Computed properties of Cs3LiPd2H4 (Amm2)

This crystal was derived from Cs2PdH2 (I4/mmm; itself a constructed crystal) by replacing 25% of the Cs by Rb in an ordered pattern, then replacing Rb by Li.

Method
VASP relaxed the cell in PBEsol, with PBE PAW potentials (H, Li_sv, Pd, Cs_sv), a 520 eV cutoff, Gaussian smearing of 0.02 eV. That geometry also served for the hybrid HSE06 (Quantum ESPRESSO). A copy was also relaxed with the machine-learned potential PET-MAD-S 1.6+D3(BJ).

Computing times, on virtual CPUs of a shared Intel Xeon server
Method | k-points | One run
PBEsol (VASP) | 4×4×4 | not given
r2SCAN (GPAW) | 4×4×4 | 3.4 min on 4 CPUs
HSE06 (Quantum ESPRESSO) | 2×2×2 | not given
HSE12 (VASP) | 2×2×2 | not given
PET-MAD-S 1.6+D3(BJ) | n/a | under 1 s on 1 CPU
One run is the wall time to compute the 10-atom cell from scratch, at fixed geometry with those k-points, plus any analysis of its bands, orbitals and charges, which differs between methods.

An atom moved by 0.9 Å as the cell relaxed, so its bonds may not be those that it was built with. A machine-learned potential finds that this structure, once disturbed, distorts and gains at least 75 meV per atom.

Structure
data_Cs3LiPd2H4
_symmetry_space_group_name_H-M 'Amm2'
_symmetry_Int_Tables_number 38
_cell_length_a 5.771
_cell_length_b 5.744
_cell_length_c 13.923
_cell_angle_alpha 90
_cell_angle_beta 90
_cell_angle_gamma 90
loop_
_atom_site_label
_atom_site_fract_x
_atom_site_fract_y
_atom_site_fract_z
H1 0 0 0.8946
H2 0.5 0 0.3908
H3 0.5 0 0.6316
H4 0 0 0.1342
Pd1 0 0 0.015
Pd2 0.5 0 0.5122
Li1 0 0 0.5697
Cs1 0.5 0 0.1457
Cs2 0.5 0 0.8642
Cs3 0 0 0.342

Stability
At 0 K, PBEsol finds it unstable, with imaginary vibration at the zone centre (down to 223i cm⁻¹).

Properties
Method | Band gap (eV) | Formation energy (eV/atom) | Volume per atom (Å³) | Harmonic-mean electron mass (m_e)
PBEsol | 0.33 | −0.176 | 23.08 | 0.334
HSE06 | 0.81 | n/a | n/a | n/a
PET-MAD-S 1.6+D3(BJ) | n/a | −0.192 | 23.15 | n/a

In PBEsol the gap is indirect; the valence edge is mainly Pd d.